Relaxed structures: Cmcm KCuO2(010) on F-43m LiZnP(110)

4 cells of KCuO2(010) on 4 of LiZnP(110), with [10-1] along [1-1-2]; the film is strained by +2.7% and −4.2% in the plane and +0.7% along its normal. The learned potential PET-MAD placed the film on the substrate, for up to three pairs of terminations. DFT then relaxed up to 6 Å on each side of the interface, with the rest of the substrate held and the rest of the film rigid, and the same atoms of each slab alone.

The interface (32 Cu, 32 K, 44 Li, 64 O, 44 P and 44 Zn atoms), relaxed in r2SCAN+rVV10:
260
Lattice="4.023 5.6894 0 -12.0691 5.6894 0 0 0 57.6" pbc="T T F"
Li -8.044 5.625 6.577
Li -4.021 5.625 6.577
Li 0.002 5.625 6.577
Li -8.044 11.315 6.577
P -2.01 1.413 6.769
P -10.056 7.103 6.769
P -6.033 7.103 6.769
P -2.01 7.103 6.769
Zn -4.023 2.505 7.21
Zn 0 2.505 7.21
Zn -8.046 8.194 7.21
Zn -4.023 8.194 7.21
P -8.045 4.304 8.763
P -4.022 4.304 8.763
P 0.001 4.304 8.763
Zn -10.056 5.736 8.764
Zn -6.033 5.736 8.764
Zn -2.01 5.736 8.764
Zn 2.013 5.736 8.764
P -8.045 9.994 8.763
Li -6.034 2.892 8.866
Li -2.011 2.892 8.866
Li 2.012 2.892 8.866
Li -6.034 8.582 8.866
P -2.011 1.417 10.82
Zn -4.023 2.832 10.814
Zn 0 2.832 10.814
Li -8.044 5.682 10.804
Li -4.021 5.682 10.804
Li 0.002 5.682 10.804
P -10.057 7.106 10.82
P -6.034 7.106 10.82
P -2.011 7.106 10.82
Zn -8.046 8.521 10.814
Zn -4.023 8.521 10.814
Li -8.044 11.372 10.804
Li -6.035 2.845 12.809
Li -2.011 2.845 12.809
Li 2.011 2.845 12.809
P -8.046 4.267 12.809
P -4.023 4.267 12.809
P 0 4.267 12.809
Zn -10.058 5.689 12.809
Zn -6.035 5.689 12.809
Zn -2.011 5.689 12.809
Zn 2.012 5.689 12.809
Li -6.035 8.534 12.809
P -8.046 9.957 12.809
Li 0 0 14.821
P -2.011 1.422 14.821
Zn -4.023 2.845 14.821
Zn 0 2.845 14.821
Li -8.046 5.689 14.821
Li -4.023 5.689 14.821
Li 0 5.689 14.821
P -10.058 7.112 14.821
P -6.035 7.112 14.821
P -2.011 7.112 14.821
Zn -8.046 8.534 14.821
Zn -4.023 8.534 14.821
Li -6.035 2.845 16.832
Li -2.011 2.845 16.832
Li 2.012 2.845 16.832
P -8.046 4.267 16.832
P -4.023 4.267 16.832
P 0 4.267 16.832
Zn -10.058 5.689 16.832
Zn -6.035 5.689 16.832
Zn -2.011 5.689 16.832
Zn 2.012 5.689 16.832
Li -6.035 8.534 16.832
P -8.046 9.957 16.832
Li 0 0 18.844
P -2.011 1.422 18.844
Zn -4.023 2.845 18.844
Zn 0 2.845 18.844
Li -8.046 5.689 18.844
Li -4.023 5.689 18.844
Li 0 5.689 18.844
P -10.058 7.112 18.844
P -6.035 7.112 18.844
P -2.011 7.112 18.844
Zn -8.046 8.534 18.844
Zn -4.023 8.534 18.844
Li -6.035 2.845 20.855
Li -2.011 2.845 20.855
Li 2.011 2.845 20.855
P -8.046 4.267 20.855
P -4.023 4.267 20.855
P 0 4.267 20.855
Zn -10.058 5.689 20.855
Zn -6.035 5.689 20.855
Zn -2.011 5.689 20.855
Zn 2.012 5.689 20.855
Li -6.035 8.534 20.855
P -8.046 9.957 20.855
P -2.021 1.398 22.836
P -2.015 7.093 22.832
Zn -4.038 2.847 22.869
Zn -0.005 2.829 22.867
Li -8.027 5.685 22.885
Li -4.032 5.69 22.87
Li -0.002 5.671 22.872
P -10.053 7.086 22.852
P -6.029 7.114 22.877
Zn -8.048 8.537 22.885
Zn -4.025 8.553 22.887
Li -8.048 11.366 22.882
Li -6.033 2.884 24.777
Li -2.034 2.882 24.779
Li 2.016 2.868 24.814
P -0.008 4.243 24.858
P -8.023 4.312 24.901
P -4.034 4.302 24.871
Zn -2.005 5.649 24.909
Zn 1.976 5.647 24.934
Li -6.014 8.598 24.85
P -8.053 9.97 24.886
Zn -10.066 5.662 24.963
Zn -6.022 5.709 25.028
Zn -4.058 2.447 26.337
Zn -0.022 2.377 26.347
Zn -8.062 8.171 26.437
Zn -3.962 8.15 26.405
P -2.063 1.394 26.816
P -1.982 7.019 26.821
P -10.068 7.063 26.904
P -5.994 7.204 26.989
Li 0.389 6.638 28.788
Li -5.666 9.156 28.848
Li 1.346 2.638 28.898
K -1.842 4.026 28.86
Li -4.854 5.873 28.856
K 3.587 5.521 29.017
K -8.041 6.678 29.373
K -2.37 8.275 29.532
O -2.474 1.516 30.176
O 0.023 2.384 30.165
O -8.457 4.13 30.172
O -5.992 5.151 30.192
O -3.472 5.72 30.166
O -0.835 6.186 30.178
O -9.554 8.861 30.192
O -6.966 9.281 30.176
Cu -1.217 1.923 31.436
Cu 1.279 2.706 31.434
Cu -4.717 5.414 31.44
Cu -2.151 5.928 31.444
Cu 0.356 6.701 31.438
Cu -5.701 9.572 31.436
Cu -7.227 4.659 31.473
Cu -8.253 9.041 31.461
O -2.451 1.477 32.68
O 0.063 2.259 32.676
O -8.485 4.202 32.699
O -5.965 5.107 32.703
O -3.45 5.669 32.684
O -0.887 6.311 32.684
O -9.523 8.641 32.69
O -6.957 9.316 32.694
K -4.211 3.224 33.747
K -10.24 6.113 33.73
K 0.843 4.678 33.81
K -5.201 7.497 33.782
K -1.182 1.816 34.984
K -7.217 4.661 34.984
K -2.188 6.083 34.984
K -8.222 8.928 34.984
O -5.467 2.849 36.04
O -2.928 3.628 36.04
O -0.439 4.271 36.04
O 2.101 5.051 36.04
O -11.502 5.693 36.04
O -8.963 6.473 36.04
O -6.473 7.116 36.04
O -3.934 7.895 36.04
Cu -4.198 3.239 37.262
Cu -1.684 3.951 37.314
Cu 0.831 4.662 37.262
Cu 3.345 5.373 37.314
Cu -10.232 6.084 37.262
Cu -7.718 6.796 37.314
Cu -5.204 7.506 37.262
Cu -2.69 8.218 37.314
O -5.441 2.912 38.535
O -2.952 3.558 38.536
O -0.412 4.335 38.535
O 2.076 4.98 38.536
O -11.476 5.757 38.535
O -8.987 6.403 38.536
O -6.447 7.179 38.535
O -3.958 7.825 38.536
K 1.332 2.526 39.594
K -4.702 5.371 39.594
K 0.327 6.793 39.594
K -5.708 9.638 39.594
K -1.685 3.95 40.816
K 3.344 5.372 40.816
K -7.72 6.795 40.816
K -2.691 8.217 40.816
O -2.425 1.495 41.872
O 0.064 2.138 41.873
O -8.46 4.34 41.872
O -5.97 4.982 41.873
O -3.431 5.762 41.872
O -0.941 6.405 41.873
O -9.466 8.607 41.872
O -6.976 9.249 41.873
Cu -1.181 1.817 43.147
Cu 1.334 2.528 43.095
Cu -7.216 4.662 43.147
Cu -4.701 5.373 43.095
Cu -2.187 6.085 43.147
Cu 0.328 6.795 43.095
Cu -8.221 8.929 43.147
Cu -5.707 9.64 43.095
O -2.449 1.424 44.369
O 0.09 2.201 44.368
O -8.484 4.269 44.369
O -5.944 5.046 44.368
O -3.455 5.691 44.369
O -0.915 6.468 44.368
O -9.49 8.536 44.369
O -6.95 9.313 44.368
K -4.199 3.237 45.427
K 0.829 4.659 45.427
K -10.234 6.082 45.427
K -5.205 7.504 45.427
K -1.175 1.811 46.649
K -7.21 4.656 46.649
K -2.181 6.078 46.649
K -8.216 8.923 46.649
O -5.471 2.85 47.697
O -2.922 3.613 47.696
O -0.443 4.272 47.697
O 2.107 5.035 47.696
O -11.506 5.694 47.697
O -8.956 6.457 47.696
O -6.477 7.117 47.697
O -3.928 7.88 47.696
Cu -4.197 3.235 48.908
Cu 0.832 4.657 48.908
Cu -10.232 6.08 48.908
Cu -5.203 7.502 48.908
Cu -1.683 3.947 48.969
Cu 3.345 5.369 48.969
Cu -7.718 6.792 48.969
Cu -2.689 8.214 48.969
O -5.441 2.911 50.181
O -2.952 3.555 50.182
O -0.412 4.334 50.181
O 2.077 4.977 50.182
O -11.476 5.756 50.181
O -8.987 6.4 50.182
O -6.447 7.178 50.181
O -3.958 7.822 50.182
K 1.332 2.523 51.059
K -4.702 5.368 51.059
K 0.326 6.79 51.059
K -5.708 9.635 51.059

The strained slab of Cmcm KCuO2(010) alone (32 Cu, 32 K and 64 O atoms), relaxed in r2SCAN+rVV10:
128
Lattice="4.023 5.6894 0 -12.0691 5.6894 0 0 0 35.84" pbc="T T F"
K -1.687 3.942 7.041
K 3.346 5.363 7.042
K -7.716 6.785 7.04
K -2.691 8.209 7.042
O -2.418 1.478 7.934
O 0.058 2.14 7.934
O -8.453 4.327 7.936
O -5.975 4.98 7.936
O -3.425 5.749 7.935
O -0.948 6.405 7.935
O -9.457 8.589 7.935
O -6.981 9.248 7.935
Cu 1.336 2.517 9.143
Cu -4.699 5.361 9.145
Cu 0.33 6.783 9.143
Cu -5.705 9.63 9.144
Cu -1.179 1.807 9.209
Cu -7.214 4.651 9.21
Cu -2.185 6.074 9.209
Cu -8.219 8.916 9.209
O -2.456 1.427 10.416
O 0.1 2.179 10.416
O -8.493 4.277 10.418
O -5.932 5.017 10.418
O -3.463 5.697 10.418
O -0.904 6.442 10.417
O -9.497 8.539 10.417
O -6.939 9.287 10.417
K -4.193 3.224 11.479
K 0.836 4.65 11.478
K -10.231 6.072 11.478
K -5.199 7.494 11.478
K -1.177 1.8 12.7
K -7.211 4.644 12.7
K -2.182 6.067 12.7
K -8.217 8.912 12.7
O -5.462 2.832 13.756
O -2.923 3.612 13.755
O -0.433 4.254 13.756
O 2.106 5.034 13.755
O -11.496 5.677 13.756
O -8.957 6.456 13.755
O -6.468 7.099 13.756
O -3.929 7.879 13.755
Cu -4.192 3.223 14.978
Cu -1.678 3.934 15.03
Cu 0.836 4.645 14.978
Cu 3.35 5.357 15.03
Cu -10.227 6.067 14.978
Cu -7.713 6.779 15.03
Cu -5.198 7.49 14.978
Cu -2.684 8.201 15.03
O -5.436 2.896 16.251
O -2.947 3.541 16.252
O -0.407 4.318 16.251
O 2.082 4.964 16.252
O -11.47 5.74 16.251
O -8.981 6.386 16.252
O -6.441 7.163 16.251
O -3.953 7.808 16.252
K 1.338 2.509 17.31
K -4.697 5.354 17.31
K 0.332 6.776 17.31
K -5.702 9.621 17.31
K -1.679 3.933 18.532
K 3.349 5.356 18.532
K -7.714 6.778 18.532
K -2.685 8.2 18.532
O -2.42 1.478 19.588
O 0.07 2.121 19.589
O -8.454 4.323 19.588
O -5.965 4.965 19.589
O -3.426 5.745 19.588
O -0.936 6.388 19.589
O -9.46 8.59 19.588
O -6.971 9.233 19.589
Cu 1.339 2.511 20.81
Cu -4.695 5.356 20.81
Cu 0.333 6.778 20.81
Cu -5.701 9.623 20.81
Cu -1.176 1.801 20.863
Cu -7.21 4.645 20.863
Cu -2.181 6.068 20.863
Cu -8.216 8.912 20.863
O -2.444 1.408 22.084
O 0.096 2.184 22.084
O -8.478 4.252 22.084
O -5.938 5.029 22.084
O -3.45 5.675 22.084
O -0.91 6.451 22.084
O -9.484 8.52 22.084
O -6.944 9.296 22.084
K -4.194 3.22 23.143
K 0.835 4.643 23.143
K -10.228 6.065 23.143
K -5.2 7.488 23.143
K -1.17 1.795 24.365
K -7.204 4.639 24.365
K -2.176 6.062 24.365
K -8.21 8.906 24.365
O -5.466 2.833 25.413
O -2.916 3.596 25.412
O -0.437 4.255 25.413
O 2.112 5.018 25.412
O -11.501 5.678 25.413
O -8.951 6.441 25.412
O -6.472 7.1 25.413
O -3.922 7.863 25.412
Cu -4.192 3.218 26.624
Cu 0.837 4.641 26.624
Cu -10.226 6.063 26.624
Cu -5.197 7.486 26.624
Cu -1.678 3.93 26.685
Cu 3.351 5.353 26.685
Cu -7.712 6.775 26.685
Cu -2.684 8.197 26.685
O -5.436 2.895 27.897
O -2.947 3.538 27.898
O -0.407 4.317 27.897
O 2.082 4.961 27.898
O -11.47 5.739 27.897
O -8.981 6.383 27.898
O -6.441 7.162 27.897
O -3.952 7.805 27.898
K 1.338 2.507 28.774
K -4.697 5.351 28.774
K 0.332 6.774 28.774
K -5.703 9.618 28.774
